Relaxed structures: Ta(110) on LaOBr(001) (matlockite structure)

The metal film is strained to fit the substrate, and the learned potential PET-MAD placed it. DFT then relaxed the substrate's upper half and the film's two nearest planes, with the rest of the film rigid.

The substrate's slab alone (16 Br, 16 La and 16 O atoms), relaxed in r2SCAN+rVV10:
48
Lattice="8.2869 0 0 0 8.2869 0 0 0 33.4549" pbc="T T F"
Br 2.07 4.141 5.5
Br 6.213 4.141 5.5
Br 2.07 8.285 5.5
Br 6.213 8.285 5.5
La 4.141 2.07 7.087
La 8.285 2.07 7.087
La 4.141 6.213 7.087
La 8.285 6.213 7.087
O 2.07 2.07 8.278
O 6.213 2.07 8.278
O 4.141 4.142 8.278
O 8.285 4.142 8.278
O 2.07 6.213 8.278
O 6.213 6.213 8.278
O 4.141 8.285 8.278
O 8.285 8.285 8.278
La 2.07 4.142 9.472
La 6.213 4.142 9.472
La 2.07 8.285 9.472
La 6.213 8.285 9.472
Br 0 2.072 10.97
Br 4.143 2.072 10.97
Br 0 6.215 10.97
Br 4.143 6.215 10.97
Br 2.072 0 13.006
Br 6.215 0 13.006
Br 2.072 4.143 13.006
Br 6.215 4.143 13.006
La 4.141 2.07 14.503
La 8.285 2.07 14.503
La 4.141 6.213 14.503
La 8.285 6.213 14.503
O 2.069 2.07 15.696
O 6.213 2.07 15.696
O 4.141 4.141 15.696
O 8.284 4.141 15.696
O 2.069 6.213 15.696
O 6.213 6.213 15.696
O 4.141 8.285 15.696
O 8.284 8.285 15.696
La 2.069 4.141 16.887
La 6.213 4.141 16.887
La 2.069 8.285 16.887
La 6.213 8.285 16.887
Br 4.141 2.07 18.474
Br 8.285 2.07 18.474
Br 4.141 6.213 18.474
Br 8.285 6.213 18.474

The strained film alone (36 Ta atoms), relaxed in r2SCAN+rVV10:
36
Lattice="8.2869 0 0 0 8.2869 0 0 0 33.4549" pbc="T T F"
Ta 1.562 0.461 20.744
Ta 4.324 1.382 20.744
Ta 7.087 2.303 20.744
Ta 1.562 3.224 20.744
Ta 4.324 4.144 20.744
Ta 7.087 5.065 20.744
Ta 1.562 5.986 20.744
Ta 4.324 6.907 20.744
Ta 7.087 7.827 20.744
Ta 5.705 0.461 22.998
Ta 0.18 1.382 22.998
Ta 2.943 2.303 22.998
Ta 5.705 3.223 22.998
Ta 0.18 4.144 22.998
Ta 2.943 5.065 22.998
Ta 5.705 5.986 22.998
Ta 0.18 6.906 22.998
Ta 2.943 7.827 22.998
Ta 1.562 0.461 25.321
Ta 4.324 1.381 25.321
Ta 7.086 2.302 25.321
Ta 1.562 3.223 25.321
Ta 4.324 4.144 25.321
Ta 7.086 5.064 25.321
Ta 1.562 5.985 25.321
Ta 4.324 6.906 25.321
Ta 7.086 7.827 25.321
Ta 5.705 0.461 27.652
Ta 0.18 1.381 27.652
Ta 2.943 2.302 27.652
Ta 5.705 3.223 27.652
Ta 0.18 4.144 27.652
Ta 2.943 5.064 27.652
Ta 5.705 5.985 27.652
Ta 0.18 6.906 27.652
Ta 2.943 7.827 27.652
